Relaxed structures from a DFT study of the aqueous equilibrium [Co(H2O)6]²⁺ + C2H3N3 ⇌ [Co(C2H3N3)(H2O)5]²⁺ + H2O; ligand, in any protonation state: 1,2,3-triazole

They can include metastable forms and fragments. Learned potentials proposed many of the starting structures.

A dissolved species (2 C, 1 Co, 13 H, 3 N and 5 O atoms, charge +2, quartet), relaxed in B3LYP-D4 in a continuum of water:
24
pbc="F F F"
Co -0.367 0.246 -0.72
C 1.673 -0.349 2.998
C 1.099 0.494 2.067
N 0.638 -0.285 1.053
N 0.89 -1.546 1.302
N 1.51 -1.582 2.469
H 2.163 -0.178 3.953
H 0.995 1.575 2.062
O -1.411 0.696 -2.53
O -2.192 0.267 0.391
O 1.43 0.311 -1.84
O -0.564 -1.856 -1.089
O -0.21 2.336 -0.399
H -0.196 -2.168 -1.932
H 1.36 0.645 -2.749
H -2.215 1.232 -2.432
H -2.978 0.564 -0.094
H -0.429 2.892 -1.164
H 1.803 -2.48 2.861
H -0.065 -2.326 -0.392
H -2.443 -0.575 0.804
H -1.68 -0.077 -3.053
H 1.933 -0.517 -1.902
H -0.744 2.681 0.335

A dissolved species (2 C, 1 Co, 11 H, 3 N and 4 O atoms, charge +2, quartet), relaxed in B3LYP-D4 in a continuum of water:
21
pbc="F F F"
Co 0.92 0.171 -0.336
C -2.787 -1.345 0.995
C -1.455 -1.523 0.677
N -0.984 -0.317 0.258
N -1.937 0.583 0.299
N -3.014 -0.036 0.74
H -3.557 -2.016 1.366
H -0.828 -2.409 0.721
O 0.068 2.09 -0.924
O 1.932 1.184 1.114
O 1.801 -1.673 0.026
O 1.356 0.051 -2.327
H 1.285 0.856 -2.866
H 1.913 2.155 1.156
H 0.544 2.885 -0.634
H 2.736 -1.766 -0.222
H -3.888 0.483 0.849
H 2.835 0.909 1.345
H -0.827 2.161 -0.544
H 1.734 -2.023 0.93
H 2.152 -0.42 -2.623

A dissolved species (2 C, 1 Co, 13 H, 3 N and 5 O atoms, charge +2, quartet), relaxed in B3LYP-D4 in a continuum of water:
24
pbc="F F F"
Co -0.22 0.239 0.855
C 0.428 -1.112 -3.156
C 0.03 -1.357 -1.856
N 0.178 -0.194 -1.167
N 0.639 0.743 -1.957
N 0.789 0.191 -3.149
H 0.482 -1.733 -4.046
H -0.34 -2.265 -1.39
O 0.316 2.263 0.381
O -0.608 0.687 2.918
O -2.234 0.807 0.506
O -0.855 -1.734 1.33
O 1.781 -0.183 1.416
H 1.141 0.752 -3.927
H 1.004 2.65 0.947
H 0.678 2.274 -0.526
H -1.114 1.503 3.06
H 0.184 0.779 3.472
H -2.908 0.146 0.732
H -2.45 1.107 -0.392
H -0.287 -2.459 1.022
H -0.988 -1.892 2.279
H 2.433 -0.228 0.698
H 1.92 -0.984 1.948

A dissolved species (2 C, 1 Co, 13 H, 3 N and 5 O atoms, charge +2, quartet), relaxed in B3LYP-D4 in a continuum of water:
24
pbc="F F F"
Co -0.836 -0.246 -0.059
C 3.357 0.102 -0.065
C 3.089 1.437 0.203
N 1.745 1.503 0.243
N 1.209 0.307 0.019
N 2.176 -0.55 -0.169
H 4.311 -0.404 -0.185
H 3.722 2.306 0.363
O -0.052 -2.176 -0.525
O -1.513 1.704 0.433
O -0.876 -0.725 2.002
O -2.825 -0.941 -0.285
O -0.839 0.347 -2.103
H -2.368 1.759 0.891
H -3.115 -1.62 0.346
H 0.923 -2.071 -0.469
H -0.166 -0.07 -2.666
H -1.744 -0.937 2.383
H 1.146 2.312 0.42
H -1.578 2.319 -0.316
H -1.682 0.227 -2.57
H -0.283 -1.44 2.286
H -0.281 -2.88 0.104
H -3.521 -0.264 -0.278

A dissolved species with 12 outer waters (2 C, 1 Co, 37 H, 3 N and 17 O atoms, charge +2, quartet), relaxed in B3LYP-D4 in a continuum of water:
60
pbc="F F F"
Co -0.567 -0.247 0.169
C 0.274 -1.218 -3.924
C -0.45 -1.359 -2.754
N 0.091 -0.511 -1.842
N 1.091 0.136 -2.386
N 1.206 -0.287 -3.634
H 0.201 -1.692 -4.899
H -1.297 -1.996 -2.522
O -0.327 1.899 -0.098
O -1.286 0.063 2.192
O -2.584 -0.21 -0.436
O -0.685 -2.345 0.429
O 1.468 -0.287 0.942
H 1.977 0.095 -4.232
H -0.215 2.413 0.747
H 0.441 2.124 -0.647
H -1.933 0.812 2.196
H -0.548 0.354 2.777
H -3.243 -0.589 0.207
H -2.891 0.702 -0.634
H 0.219 -2.735 0.474
H -1.156 -2.601 1.254
H 2.1 0.268 0.422
H 1.802 -1.216 0.875
O 3.333 0.708 -5.078
H 4.137 0.615 -4.541
H 3.274 1.658 -5.267
O -2.944 2.509 -0.644
H -1.962 2.532 -0.688
H -3.271 3.152 -1.29
O -4.998 0.84 2.963
H -4.219 1.423 2.826
H -4.973 0.6 3.901
O -2.828 2.353 2.144
H -2.994 2.504 1.187
H -1.993 2.832 2.332
O 3.043 -2.758 -2.018
H 3.725 -2.04 -1.985
H 3.523 -3.552 -2.297
O 3.077 1.132 -0.756
H 2.381 0.976 -1.443
H 3.199 2.092 -0.698
O 1.99 -2.895 0.454
H 2.481 -3.522 1.006
H 2.412 -2.918 -0.448
O -0.153 3.167 2.28
H 0.372 2.513 2.798
H 0.304 4.018 2.369
O -2.221 -2.44 2.695
H -2.089 -2.85 3.563
H -1.891 -1.513 2.766
O 1.04 0.941 3.332
H 1.429 0.449 2.57
H 1.51 0.656 4.129
O -4.361 -1.285 1.296
H -4.629 -0.555 1.904
H -3.763 -1.841 1.837
O 4.856 -0.712 -1.794
H 4.318 0.031 -1.433
H 5.196 -0.391 -2.643

A dissolved species with 12 outer waters (2 C, 1 Co, 37 H, 3 N and 17 O atoms, charge +2, quartet), relaxed in B3LYP-D4 in a continuum of water:
60
pbc="F F F"
Co -0.01 0.082 -0.433
C 4.185 -0.226 -0.932
C 4.176 1.161 -0.897
N 2.886 1.489 -0.701
N 2.137 0.397 -0.614
N 2.915 -0.65 -0.752
H 5.013 -0.918 -1.07
H 4.958 1.909 -0.994
O 0.577 -1.948 -0.863
O -0.862 2.049 -0.024
O 0.256 -0.011 1.645
O -2.027 -0.654 -0.44
O -0.097 0.654 -2.494
H -0.37 2.458 0.725
H -2.149 -1.44 0.148
H 1.563 -1.867 -0.864
H 0.649 0.267 -3.028
H -0.581 -0.107 2.172
H 2.468 2.454 -0.595
H -0.741 2.661 -0.788
H -0.914 0.255 -2.886
H 0.885 -0.723 1.941
H 0.361 -2.618 -0.163
H -2.652 0.014 -0.074
O 1.945 -2.007 2.294
H 1.36 -2.719 1.945
H 2.65 -1.92 1.632
O -2.246 -0.876 -3.237
H -1.619 -1.606 -3.433
H -2.369 -0.929 -2.265
O 1.833 3.965 -0.335
H 1.104 3.943 -0.99
H 1.42 3.754 0.526
O -2.127 -0.207 2.893
H -2.679 0.42 2.377
H -2.25 0.005 3.85
O -2.377 0.267 5.581
H -3.293 0.238 5.901
H -2.05 1.137 5.86
O 0.041 -3.65 1.159
H 0.014 -4.61 1.034
H -0.88 -3.364 1.387
O -2.367 -2.522 1.546
H -3.206 -2.991 1.667
H -2.368 -1.766 2.189
O 0.816 2.713 2.039
H 0.455 3.042 2.876
H 0.8 1.732 2.106
O -0.051 -2.632 -3.446
H 0.149 -2.533 -2.483
H 0.003 -3.58 -3.637
O -0.125 3.391 -2.282
H -0.739 3.863 -2.865
H -0.088 2.46 -2.606
O 1.739 -0.602 -4.03
H 2.577 -0.771 -3.573
H 1.232 -1.443 -3.953
O -3.306 1.357 0.924
H -2.532 1.866 0.587
H -4.096 1.887 0.741
